Relaxed surfaces of C7Ta8Pt2 (P-3m1)

Miller indices refer to the conventional cell with roughly a = 3.1 Å, c = 24.4 Å. A slab's termination, or an adsorbate's site, needn't be the most stable one. Unless it was free, the lattice is the bulk crystal's, which may come from another functional.

A (0001) slab with F added as an adsorbate (C28FPt8Ta32), relaxed in r2SCAN with the first 36 atoms held:
69
Lattice="6.2887 0 0 -3.1444 5.4462 0 0 0 36.8816" pbc="T T F"
Pt 0 1.815 6.254
Pt 3.144 1.815 6.254
Pt -1.572 4.539 6.254
Pt 1.572 4.539 6.254
Ta 1.572 0.908 8.211
Ta 4.717 0.908 8.211
Ta 0 3.631 8.211
Ta 3.144 3.631 8.211
C 0 0 9.411
C 3.144 0 9.411
C -1.572 2.723 9.411
C 1.572 2.723 9.411
Ta 0 1.815 10.705
Ta 3.144 1.815 10.705
Ta -1.572 4.539 10.705
Ta 1.572 4.539 10.705
C 1.572 0.908 12.026
C 4.717 0.908 12.026
C 0 3.631 12.026
C 3.144 3.631 12.026
Ta 0 0 13.336
Ta 3.144 0 13.336
Ta -1.572 2.723 13.336
Ta 1.572 2.723 13.336
C 0 1.815 14.604
C 3.144 1.815 14.604
C -1.572 4.539 14.604
C 1.572 4.539 14.604
Ta 1.572 0.908 15.887
Ta 4.717 0.908 15.887
Ta 0 3.631 15.887
Ta 3.144 3.631 15.887
C 0 0 17.191
C 3.144 0 17.191
C -1.572 2.723 17.191
C 1.572 2.723 17.191
Ta -0.002 1.817 18.502
Ta 3.146 1.817 18.502
Ta -1.572 4.536 18.502
Ta 1.572 4.539 18.501
C 1.572 0.908 19.776
C 4.717 0.907 19.777
C 0 3.631 19.777
C 3.144 3.631 19.777
Ta 3.145 0 21.046
Ta 6.288 0 21.046
Ta -1.572 2.723 21.04
Ta 1.572 2.724 21.046
C -0.001 1.816 22.352
C 3.145 1.816 22.352
C -1.572 4.537 22.352
C 1.572 4.539 22.361
Ta 1.572 0.908 23.674
Ta 4.717 0.916 23.676
Ta -0.007 3.627 23.676
Ta 3.151 3.627 23.676
C -1.572 2.723 24.971
C 1.572 2.728 24.963
C 0.004 5.444 24.963
C 3.14 5.444 24.963
Ta 0.015 1.807 26.168
Ta 3.13 1.807 26.168
Ta 1.572 4.539 26.157
Ta -1.572 4.555 26.168
Pt 1.572 0.908 28.146
Pt 4.717 0.926 28.122
Pt -0.016 3.622 28.122
Pt 3.16 3.622 28.122
F 1.572 0.908 30.129

A (0001) slab with F added as an adsorbate (C28FPt8Ta32), relaxed in r2SCAN with the first 36 atoms held:
69
Lattice="6.2887 0 0 -3.1444 5.4462 0 0 0 36.8816" pbc="T T F"
Pt 0 1.815 6.254
Pt 3.144 1.815 6.254
Pt -1.572 4.539 6.254
Pt 1.572 4.539 6.254
Ta 1.572 0.908 8.211
Ta 4.717 0.908 8.211
Ta 0 3.631 8.211
Ta 3.144 3.631 8.211
C 0 0 9.411
C 3.144 0 9.411
C -1.572 2.723 9.411
C 1.572 2.723 9.411
Ta 0 1.815 10.705
Ta 3.144 1.815 10.705
Ta -1.572 4.539 10.705
Ta 1.572 4.539 10.705
C 1.572 0.908 12.026
C 4.717 0.908 12.026
C 0 3.631 12.026
C 3.144 3.631 12.026
Ta 0 0 13.336
Ta 3.144 0 13.336
Ta -1.572 2.723 13.336
Ta 1.572 2.723 13.336
C 0 1.815 14.604
C 3.144 1.815 14.604
C -1.572 4.539 14.604
C 1.572 4.539 14.604
Ta 1.572 0.908 15.887
Ta 4.717 0.908 15.887
Ta 0 3.631 15.887
Ta 3.144 3.631 15.887
C 0 0 17.191
C 3.144 0 17.191
C -1.572 2.723 17.191
C 1.572 2.723 17.191
Ta 0 1.815 18.501
Ta 3.144 1.816 18.503
Ta -1.573 4.538 18.503
Ta 1.573 4.538 18.503
C 1.573 0.907 19.776
C 4.715 0.907 19.776
C 0 3.632 19.776
C 3.144 3.631 19.778
Ta 0 0.002 21.041
Ta -1.571 2.722 21.041
Ta 1.571 2.722 21.041
Ta 3.144 0 21.055
C 0 1.815 22.356
C 3.144 1.814 22.356
C -1.571 4.539 22.356
C 1.571 4.539 22.356
Ta 1.562 0.914 23.683
Ta 4.727 0.914 23.683
Ta 0 3.619 23.683
Ta 3.144 3.631 23.661
C 0 0.003 24.968
C 3.144 0 24.962
C -1.57 2.722 24.968
C 1.57 2.722 24.968
Ta 3.144 1.826 26.144
Ta -1.581 4.533 26.144
Ta 1.581 4.533 26.144
Ta 0 1.815 26.236
Pt 1.637 0.87 28.129
Pt 4.652 0.87 28.129
Pt 3.144 3.631 28.121
Pt 0 3.706 28.129
F 3.144 0 29.777

A (0001) slab with F added as an adsorbate (C28FPt8Ta32), relaxed in r2SCAN with the first 36 atoms held:
69
Lattice="6.2887 0 0 -3.1444 5.4462 0 0 0 36.8816" pbc="T T F"
Pt 0 1.815 6.254
Pt 3.144 1.815 6.254
Pt -1.572 4.539 6.254
Pt 1.572 4.539 6.254
Ta 1.572 0.908 8.211
Ta 4.717 0.908 8.211
Ta 0 3.631 8.211
Ta 3.144 3.631 8.211
C 0 0 9.411
C 3.144 0 9.411
C -1.572 2.723 9.411
C 1.572 2.723 9.411
Ta 0 1.815 10.705
Ta 3.144 1.815 10.705
Ta -1.572 4.539 10.705
Ta 1.572 4.539 10.705
C 1.572 0.908 12.026
C 4.717 0.908 12.026
C 0 3.631 12.026
C 3.144 3.631 12.026
Ta 0 0 13.336
Ta 3.144 0 13.336
Ta -1.572 2.723 13.336
Ta 1.572 2.723 13.336
C 0 1.815 14.604
C 3.144 1.815 14.604
C -1.572 4.539 14.604
C 1.572 4.539 14.604
Ta 1.572 0.908 15.887
Ta 4.717 0.908 15.887
Ta 0 3.631 15.887
Ta 3.144 3.631 15.887
C 0 0 17.191
C 3.144 0 17.191
C -1.572 2.723 17.191
C 1.572 2.723 17.191
Ta 0 1.815 18.501
Ta 3.144 1.815 18.502
Ta -1.572 4.539 18.502
Ta 1.572 4.539 18.502
C 1.572 0.908 19.777
C 4.717 0.908 19.777
C 0 3.63 19.777
C 3.144 3.631 19.777
Ta 3.144 0 21.043
Ta 1.574 2.724 21.046
Ta 4.715 2.724 21.046
Ta 3.144 5.444 21.046
C 0 1.815 22.353
C 3.144 1.817 22.356
C -1.574 4.537 22.356
C 1.574 4.537 22.356
Ta 1.575 0.906 23.672
Ta 4.714 0.906 23.672
Ta 0 3.634 23.672
Ta 3.144 3.631 23.693
C 3.144 0 24.967
C 1.578 2.727 24.968
C 4.71 2.727 24.968
C 3.144 5.439 24.968
Ta 0 1.815 26.114
Ta 3.144 1.793 26.187
Ta -1.553 4.55 26.187
Ta 1.553 4.55 26.187
Pt 1.491 0.955 28.122
Pt 4.798 0.955 28.122
Pt 0 3.537 28.122
Pt 3.144 3.631 28.127
F 0 1.815 29.799
